Relaxed structures from a DFT study of acetylacetone (enol) adsorbed on hydroxylated monoclinic HfO2(-111), with 2.3 terminal OH, 2.3 bridging OH and 2.3 H2O per nm²

They can include metastable forms and reference structures, such as a clean host or a free molecule. Learned potentials proposed many of the starting structures, and made any amorphous part.

A slab (C5H32Hf36O86), relaxed in r2SCAN+rVV10 with the first 54 atoms held:
159
Lattice="11.8704 0 0 -4.9449 11.0328 0 0 0 32" pbc="T T F"
H 5.781 0.335 5.001
H 0.175 4.016 5.002
H 6.436 7.677 5
H 2.74 1.61 5.149
H 3.403 8.965 5.148
O 3.085 2.509 5.249
H 2.27 3.106 5.204
H 9.008 5.277 5.155
O -2.521 6.178 5.25
H 8.532 6.772 5.204
O 3.746 9.864 5.249
H 2.93 10.46 5.204
O 6.57 0.337 5.549
O 7.226 7.679 5.548
O 0.965 4.016 5.55
H 7.351 2.435 5.778
H 1.745 6.111 5.779
H -3.86 9.795 5.774
O 7.866 3.129 6.224
O 2.26 6.805 6.224
O -3.345 10.486 6.223
O 10.631 0.476 6.784
O 5.026 4.154 6.785
O -0.58 7.831 6.784
O 4.208 0.469 6.934
O -1.397 4.146 6.936
O 4.867 7.824 6.936
Hf 9.511 2.274 7.338
Hf 3.906 5.952 7.338
Hf -1.699 9.63 7.337
Hf 3.778 2.548 7.42
Hf -1.828 6.225 7.42
Hf 4.438 9.903 7.42
O 8.237 0.675 7.487
O 2.632 4.353 7.487
O -2.974 8.031 7.483
Hf 6.253 0.118 7.598
O 1.75 1.951 7.561
Hf 0.649 3.796 7.598
O 8.016 5.628 7.565
Hf 6.913 7.473 7.598
O 2.41 9.307 7.561
Hf 0.501 0.396 7.899
Hf 6.766 4.074 7.9
Hf 1.161 7.751 7.899
O 5.815 2.093 8.199
O 0.21 5.771 8.199
O 6.476 9.449 8.198
O -0.583 2.231 8.48
O 5.682 5.909 8.48
O 0.077 9.586 8.479
O 8.479 3.11 8.806
O 2.873 6.789 8.806
O -2.731 10.466 8.805
O 3.74 2.843 9.46
O -1.868 6.515 9.456
O 4.396 10.202 9.463
O 6.62 0.161 9.842
O 1.011 3.838 9.844
O 7.276 7.518 9.837
O 0.203 0.296 10.024
O 6.469 3.965 10.021
O 0.865 7.646 10.019
Hf 5.466 1.993 10.358
Hf -0.142 5.668 10.356
Hf 6.119 9.353 10.361
O 4.208 0.414 10.607
O -1.397 4.09 10.624
Hf 5.998 5.966 10.61
O 4.864 7.769 10.607
Hf 0.395 9.647 10.615
Hf -0.269 2.296 10.655
O 9.643 1.68 10.813
Hf 8.516 3.477 10.815
O 4.038 5.357 10.806
Hf 2.904 7.16 10.806
O -1.567 9.041 10.801
Hf -2.703 10.847 10.805
Hf 8.393 0.098 11.047
Hf 2.787 3.773 11.037
Hf -2.818 7.463 11.023
O 1.772 1.807 11.395
O 8.037 5.475 11.387
O 2.43 9.154 11.396
O 7.237 1.938 11.581
O 1.623 5.612 11.575
O -3.982 9.303 11.566
O 4.52 2.919 11.941
O -1.081 6.62 11.926
O 5.177 10.288 11.948
O 6.005 6.306 12.619
O 0.407 9.988 12.63
O -0.265 2.609 12.678
O 3.219 7.206 12.935
O -2.38 10.888 12.935
O 8.849 3.54 12.977
O -3.177 7.368 13.145
O 2.442 3.674 13.181
O 3.078 11.016 13.193
Hf 1.472 1.692 13.524
Hf 7.735 5.381 13.498
Hf 2.14 9.046 13.52
Hf 7.612 1.958 13.807
Hf 1.983 5.633 13.793
Hf -3.621 9.311 13.787
O 0.251 0.116 13.944
O 5.625 1.406 13.93
O 6.504 3.815 13.866
O -0.012 5.087 13.908
Hf -1.14 6.916 13.945
O 0.899 7.487 13.886
O 6.267 8.746 13.876
Hf 4.476 3.214 13.968
Hf 5.135 10.568 13.986
Hf 4.984 7.168 14.086
Hf -0.615 10.855 14.092
Hf -1.289 3.526 14.209
O 9.645 1.562 14.469
O 4.024 5.296 14.491
O -1.581 8.98 14.491
O 3.239 1.617 14.623
O -2.405 5.38 14.585
O 3.873 8.959 14.628
O 0.521 2.671 15.177
O 6.648 6.335 15.192
O 1.037 9.996 15.205
H 1.015 3.422 15.557
H 7.166 7.076 15.57
H 1.555 10.694 15.637
O 1.651 5.338 15.847
O -3.95 8.855 15.823
O 7.313 1.801 15.874
H 5.99 2.715 16.213
O 5.161 3.288 16.17
H 5.482 4.2 16.207
H 0.339 6.289 16.191
O -0.459 6.905 16.169
H -0.081 7.795 16.237
H 6.574 9.719 16.171
O 5.766 10.322 16.189
H -3.143 8.877 16.346
H 8.13 1.754 16.378
O -1.569 3.537 16.427
H 2.459 5.343 16.368
H 11.054 0.12 16.55
H 7.922 4.81 16.764
H -0.426 2.258 16.869
H 9.247 5.837 17.224
C 9.642 3.783 17.47
C 8.704 4.936 17.518
O -0.341 1.609 17.623
H 8.254 5.055 18.502
C 10.693 1.882 18.607
C 9.806 2.931 18.597
H 5.654 10.951 19.369
H 9.2 3.095 19.476
C 10.81 0.926 19.736
H -0.034 0.922 20.108
H 10.125 1.171 20.543

A slab (C5H32Hf36O86), relaxed in r2SCAN+rVV10 with the first 54 atoms held:
159
Lattice="11.8704 0 0 -4.9449 11.0328 0 0 0 32" pbc="T T F"
H 5.781 0.335 5.001
H 0.175 4.016 5.002
H 6.436 7.677 5
H 2.74 1.61 5.149
H 3.403 8.965 5.148
O 3.085 2.509 5.249
H 2.27 3.106 5.204
H 9.008 5.277 5.155
O -2.521 6.178 5.25
H 8.532 6.772 5.204
O 3.746 9.864 5.249
H 2.93 10.46 5.204
O 6.57 0.337 5.549
O 7.226 7.679 5.548
O 0.965 4.016 5.55
H 7.351 2.435 5.778
H 1.745 6.111 5.779
H -3.86 9.795 5.774
O 7.866 3.129 6.224
O 2.26 6.805 6.224
O -3.345 10.486 6.223
O 10.631 0.476 6.784
O 5.026 4.154 6.785
O -0.58 7.831 6.784
O 4.208 0.469 6.934
O -1.397 4.146 6.936
O 4.867 7.824 6.936
Hf 9.511 2.274 7.338
Hf 3.906 5.952 7.338
Hf -1.699 9.63 7.337
Hf 3.778 2.548 7.42
Hf -1.828 6.225 7.42
Hf 4.438 9.903 7.42
O 8.237 0.675 7.487
O 2.632 4.353 7.487
O -2.974 8.031 7.483
Hf 6.253 0.118 7.598
O 1.75 1.951 7.561
Hf 0.649 3.796 7.598
O 8.016 5.628 7.565
Hf 6.913 7.473 7.598
O 2.41 9.307 7.561
Hf 0.501 0.396 7.899
Hf 6.766 4.074 7.9
Hf 1.161 7.751 7.899
O 5.815 2.093 8.199
O 0.21 5.771 8.199
O 6.476 9.449 8.198
O -0.583 2.231 8.48
O 5.682 5.909 8.48
O 0.077 9.586 8.479
O 8.479 3.11 8.806
O 2.873 6.789 8.806
O -2.731 10.466 8.805
O 3.738 2.842 9.457
O -1.868 6.529 9.458
O 4.403 10.204 9.458
O 6.617 0.163 9.844
O 1.012 3.839 9.834
O 7.281 7.519 9.841
O 0.205 0.29 10.021
O 6.469 3.968 10.02
O 0.862 7.652 10.025
Hf 5.463 1.991 10.356
Hf -0.143 5.673 10.354
Hf 6.126 9.35 10.358
O 4.207 0.413 10.611
Hf -0.267 2.29 10.609
O -1.402 4.09 10.595
Hf 6 5.97 10.615
O 4.868 7.768 10.598
Hf 0.391 9.654 10.659
O 9.646 1.68 10.816
Hf 8.509 3.483 10.806
O 4.042 5.361 10.807
Hf 2.902 7.166 10.805
O -1.565 9.037 10.825
Hf -2.691 10.838 10.816
Hf 8.393 0.097 11.035
Hf 2.786 3.787 11.027
Hf -2.819 7.454 11.039
O 1.771 1.802 11.386
O 8.035 5.478 11.389
O 2.435 9.163 11.386
O 7.227 1.936 11.578
O 1.625 5.622 11.562
O -3.969 9.3 11.576
O 4.518 2.931 11.934
O -1.098 6.591 11.936
O 5.171 10.26 11.94
O -0.25 2.654 12.619
O 6.021 6.322 12.63
O 0.405 9.987 12.678
O 8.828 3.54 12.936
O 3.24 7.212 12.934
O -2.343 10.928 12.991
O 8.046 -0.001 13.178
O 2.431 3.693 13.157
O -3.192 7.338 13.184
Hf 1.467 1.709 13.496
Hf 7.752 5.373 13.514
Hf 2.144 9.051 13.508
O 0.229 0.144 13.798
Hf 7.584 1.954 13.792
Hf 1.99 5.644 13.797
Hf -3.593 9.325 13.793
O 5.581 1.411 13.942
Hf 4.475 3.249 13.949
O 6.505 3.812 13.86
O 0.01 5.075 13.908
O 0.905 7.481 13.864
O 6.297 8.764 13.949
Hf -1.133 6.89 13.961
Hf 5.14 10.577 13.968
Hf -1.28 3.5 14.09
Hf 4.999 7.183 14.095
Hf -0.617 10.848 14.247
O -1.557 8.912 14.42
O 9.625 1.624 14.474
O 4.037 5.3 14.485
O 9.483 5.293 14.639
O 3.903 8.975 14.624
O 3.178 1.726 14.658
O 0.354 2.623 15.191
O 6.644 6.301 15.208
O 1.185 9.992 15.17
H 1.679 10.724 15.582
H 0.88 3.284 15.671
H 7.171 6.977 15.661
O 7.275 1.673 15.852
O 1.677 5.395 15.85
O -3.86 9.248 15.856
O 5.862 10.694 16.14
H 11.131 0.575 16.172
H 5.994 2.65 16.187
O 5.195 3.265 16.162
H 5.568 4.158 16.208
H 0.379 6.306 16.189
O -0.429 6.914 16.157
H -0.055 7.806 16.186
H 6.7 10.126 16.181
H 2.918 1.829 16.264
H 8.091 1.683 16.362
H 2.484 5.357 16.37
H -3.039 9.327 16.351
O -1.084 10.963 16.414
O 2.555 2.306 17.083
H 0.869 9.548 17.436
C -0.745 10.914 17.627
H -0.606 8.856 18.099
C 0.041 9.739 18.12
C 3.02 1.974 18.249
C 3.808 0.879 18.545
H 3.06 3.899 19.117
H 0.405 9.879 19.135
C 2.599 2.928 19.314
H 1.518 3.075 19.264
H 4.112 0.764 19.575
H 2.882 2.588 20.306

A slab (C5H32Hf36O86), relaxed in r2SCAN+rVV10 with the first 54 atoms held:
159
Lattice="11.8704 0 0 -4.9449 11.0328 0 0 0 32" pbc="T T F"
H 5.781 0.335 5.001
H 0.175 4.016 5.002
H 6.436 7.677 5
H 2.74 1.61 5.149
H 3.403 8.965 5.148
O 3.085 2.509 5.249
H 2.27 3.106 5.204
H 9.008 5.277 5.155
O -2.521 6.178 5.25
H 8.532 6.772 5.204
O 3.746 9.864 5.249
H 2.93 10.46 5.204
O 6.57 0.337 5.549
O 7.226 7.679 5.548
O 0.965 4.016 5.55
H 7.351 2.435 5.778
H 1.745 6.111 5.779
H -3.86 9.795 5.774
O 7.866 3.129 6.224
O 2.26 6.805 6.224
O -3.345 10.486 6.223
O 10.631 0.476 6.784
O 5.026 4.154 6.785
O -0.58 7.831 6.784
O 4.208 0.469 6.934
O -1.397 4.146 6.936
O 4.867 7.824 6.936
Hf 9.511 2.274 7.338
Hf 3.906 5.952 7.338
Hf -1.699 9.63 7.337
Hf 3.778 2.548 7.42
Hf -1.828 6.225 7.42
Hf 4.438 9.903 7.42
O 8.237 0.675 7.487
O 2.632 4.353 7.487
O -2.974 8.031 7.483
Hf 6.253 0.118 7.598
O 1.75 1.951 7.561
Hf 0.649 3.796 7.598
O 8.016 5.628 7.565
Hf 6.913 7.473 7.598
O 2.41 9.307 7.561
Hf 0.501 0.396 7.899
Hf 6.766 4.074 7.9
Hf 1.161 7.751 7.899
O 5.815 2.093 8.199
O 0.21 5.771 8.199
O 6.476 9.449 8.198
O -0.583 2.231 8.48
O 5.682 5.909 8.48
O 0.077 9.586 8.479
O 8.479 3.11 8.806
O 2.873 6.789 8.806
O -2.731 10.466 8.805
O 3.739 2.837 9.45
O -1.866 6.532 9.46
O 4.398 10.206 9.458
O 6.61 0.159 9.844
O 1.016 3.826 9.837
O 7.284 7.525 9.841
O 0.207 0.286 10.022
O 6.471 3.973 10.021
O 0.862 7.66 10.025
Hf -0.14 5.668 10.348
Hf 5.467 1.989 10.351
Hf 6.121 9.353 10.357
O 4.204 0.409 10.625
Hf -0.267 2.282 10.615
O -1.396 4.086 10.594
Hf 6 5.976 10.608
O 4.86 7.774 10.577
Hf 0.389 9.661 10.675
O 9.645 1.68 10.803
Hf 8.511 3.484 10.803
O 4.045 5.365 10.823
Hf 2.897 7.181 10.799
O -1.562 9.033 10.833
Hf -2.691 10.825 10.826
Hf 8.387 0.103 11.038
Hf 2.792 3.782 11.015
Hf -2.816 7.456 11.045
O 1.781 1.776 11.406
O 8.05 5.489 11.389
O 2.413 9.176 11.402
O 1.627 5.63 11.547
O 7.231 1.935 11.563
O -3.978 9.299 11.591
O 4.507 2.902 11.917
O -1.084 6.584 11.932
O 5.165 10.274 11.938
O -0.254 2.615 12.624
O 6.047 6.396 12.6
O 0.384 10.005 12.72
O 8.854 3.518 12.916
O 3.219 7.237 12.916
O 2.432 3.704 13.124
O -2.334 10.85 13.053
O 8.034 0.016 13.19
O -3.122 7.378 13.203
Hf 1.481 1.703 13.511
Hf 7.744 5.384 13.493
Hf 2.113 9.058 13.531
O 6.479 3.855 13.652
Hf 7.621 2.002 13.788
O 0.017 5.028 13.846
Hf 1.999 5.637 13.764
Hf -3.655 9.324 13.83
O 0.234 0.141 13.863
Hf 4.481 3.301 13.923
O 0.907 7.445 13.911
O 6.271 8.78 13.895
O 5.646 1.476 14.031
Hf -1.093 6.778 13.964
Hf 5.113 10.582 13.967
Hf -1.281 3.456 14.103
Hf 4.98 7.204 14.062
Hf -0.584 10.998 14.294
O 4.035 5.341 14.427
O 9.659 1.578 14.462
O 3.225 1.768 14.566
O 9.477 5.251 14.584
O 3.885 8.971 14.626
O -1.542 8.861 14.654
O 0.409 2.659 15.192
O 6.619 6.307 15.178
O 1.151 10.016 15.155
H 0.92 3.412 15.559
H -1.477 8.861 15.637
H 7.135 6.982 15.651
O 7.54 2.534 15.783
O 1.723 5.17 15.795
O -3.973 9.078 15.865
H 6.166 3.094 16.113
O 5.252 3.555 16.066
H 5.474 4.499 16.067
O -0.512 6.467 16.117
H 1.154 9.734 16.071
H 0.384 6.052 16.229
H 6.604 9.985 16.198
O 5.794 10.591 16.157
H 11.095 0.452 16.26
H 2.543 5.142 16.297
H 8.165 2.142 16.395
O -1.112 10.874 16.356
H -3.251 9.026 16.503
H -0.772 7.075 16.844
H 2.234 1.987 16.921
H 3.902 2.318 17.313
O -1.55 8.398 17.406
C 3.328 0.262 17.456
C 3.041 1.72 17.609
C -1.746 9.038 18.477
C -1.893 10.436 18.522
H 2.739 1.961 18.627
H -2.208 10.884 19.454
H -2.533 7.411 19.61
C -1.84 8.242 19.75
H -0.86 7.808 19.962
H -2.147 8.844 20.602

A slab (C5H32Hf36O86), relaxed in r2SCAN+rVV10 with the first 54 atoms held:
159
Lattice="11.8704 0 0 -4.9449 11.0328 0 0 0 32" pbc="T T F"
H 5.781 0.335 5.001
H 0.175 4.016 5.002
H 6.436 7.677 5
H 2.74 1.61 5.149
H 3.403 8.965 5.148
O 3.085 2.509 5.249
H 2.27 3.106 5.204
H 9.008 5.277 5.155
O -2.521 6.178 5.25
H 8.532 6.772 5.204
O 3.746 9.864 5.249
H 2.93 10.46 5.204
O 6.57 0.337 5.549
O 7.226 7.679 5.548
O 0.965 4.016 5.55
H 7.351 2.435 5.778
H 1.745 6.111 5.779
H -3.86 9.795 5.774
O 7.866 3.129 6.224
O 2.26 6.805 6.224
O -3.345 10.486 6.223
O 10.631 0.476 6.784
O 5.026 4.154 6.785
O -0.58 7.831 6.784
O 4.208 0.469 6.934
O -1.397 4.146 6.936
O 4.867 7.824 6.936
Hf 9.511 2.274 7.338
Hf 3.906 5.952 7.338
Hf -1.699 9.63 7.337
Hf 3.778 2.548 7.42
Hf -1.828 6.225 7.42
Hf 4.438 9.903 7.42
O 8.237 0.675 7.487
O 2.632 4.353 7.487
O -2.974 8.031 7.483
Hf 6.253 0.118 7.598
O 1.75 1.951 7.561
Hf 0.649 3.796 7.598
O 8.016 5.628 7.565
Hf 6.913 7.473 7.598
O 2.41 9.307 7.561
Hf 0.501 0.396 7.899
Hf 6.766 4.074 7.9
Hf 1.161 7.751 7.899
O 5.815 2.093 8.199
O 0.21 5.771 8.199
O 6.476 9.449 8.198
O -0.583 2.231 8.48
O 5.682 5.909 8.48
O 0.077 9.586 8.479
O 8.479 3.11 8.806
O 2.873 6.789 8.806
O -2.731 10.466 8.805
O 3.737 2.849 9.46
O -1.868 6.526 9.458
O 4.397 10.186 9.451
O 6.62 0.148 9.836
O 1.018 3.845 9.842
O 7.268 7.511 9.844
O 0.207 0.295 10.019
O 6.468 3.981 10.025
O 0.867 7.641 10.021
Hf 5.464 1.989 10.349
Hf -0.144 5.676 10.359
Hf 6.127 9.344 10.351
O 4.21 0.407 10.6
Hf -0.267 2.297 10.607
O -1.404 4.098 10.587
O 4.867 7.764 10.642
Hf 0.395 9.635 10.611
Hf 5.993 5.98 10.679
O 9.647 1.69 10.812
Hf 8.502 3.502 10.8
O 4.039 5.353 10.822
Hf 2.914 7.145 10.826
O -1.566 9.034 10.796
Hf -2.7 10.835 10.804
Hf 8.397 0.107 11.014
Hf 2.789 3.776 11.044
Hf -2.823 7.458 11.036
O 1.781 1.807 11.391
O 8.019 5.498 11.406
O 2.445 9.13 11.405
O 7.233 1.951 11.546
O 1.627 5.62 11.591
O -3.981 9.288 11.562
O 4.519 2.906 11.932
O -1.097 6.606 11.937
O 5.181 10.284 11.914
O -0.229 2.692 12.607
O 0.405 9.958 12.62
O 5.968 6.286 12.725
O 8.827 3.552 12.92
O -2.364 10.864 12.919
O 8.035 0.024 13.121
O 3.264 7.168 13.055
O 2.48 3.696 13.203
O -3.173 7.369 13.186
Hf 1.479 1.704 13.494
Hf 7.711 5.375 13.532
Hf 2.141 9.054 13.512
O 0.234 0.166 13.733
O 5.621 1.35 13.84
Hf 7.605 1.957 13.767
Hf 1.945 5.641 13.83
Hf -3.601 9.335 13.798
O 6.509 3.761 13.905
O -0.004 5.101 13.879
O 0.891 7.494 13.874
Hf 5.138 10.649 13.922
Hf 4.512 3.099 13.967
Hf -1.153 6.906 13.968
O 6.283 8.818 13.974
Hf -1.287 3.521 14.067
Hf -0.616 10.81 14.091
Hf 5.013 7.309 14.297
O 9.643 1.654 14.435
O -1.562 8.954 14.485
O 3.208 1.562 14.591
O 9.487 5.301 14.626
O 3.883 9.124 14.563
O 4.06 5.178 14.654
O 0.363 2.64 15.179
O 6.745 6.324 15.156
O 1.07 10.017 15.185
H 0.875 3.33 15.638
H 4.132 5.184 15.638
H 1.581 10.771 15.554
O 7.325 1.489 15.794
O 1.616 5.369 15.857
H 7.182 6.702 15.924
O -3.842 9.445 15.852
H 11.157 0.73 16.085
O 5.084 2.79 16.117
H 6.751 10.285 16.148
O 5.901 10.844 16.085
H 5.986 2.391 16.232
H 0.328 6.286 16.198
O -0.477 6.899 16.158
H 8.145 1.461 16.296
O 4.443 7.202 16.343
H -0.116 7.789 16.273
H -3.053 9.42 16.396
H 2.345 5.3 16.489
H 4.825 3.414 16.831
H 2.851 9.338 16.931
H 4.516 9.674 17.334
O 3.986 4.706 17.389
C 3.951 7.612 17.452
C 3.657 9.068 17.62
C 3.835 5.349 18.465
C 3.695 6.747 18.518
H 3.35 9.297 18.638
H 3.404 7.192 19.459
H 3.009 3.779 19.647
C 3.774 4.552 19.74
H 4.729 4.038 19.877
H 3.574 5.166 20.615

The free adsorbate (C5H8O2), relaxed in r2SCAN+rVV10:
15
C5H8O2
C -1.267 2.079 -0.841
C -0.263 0.964 -0.819
O 0.511 0.822 -1.793
C -0.227 0.069 0.294
C 0.668 -0.973 0.297
C 0.791 -1.966 1.396
O 1.496 -1.16 -0.706
H -1.506 2.433 0.162
H -2.192 1.71 -1.292
H -0.898 2.897 -1.456
H -0.897 0.206 1.13
H 1.815 -1.969 1.774
H 0.103 -1.75 2.209
H 0.592 -2.967 1.007
H 1.274 -0.396 -1.364
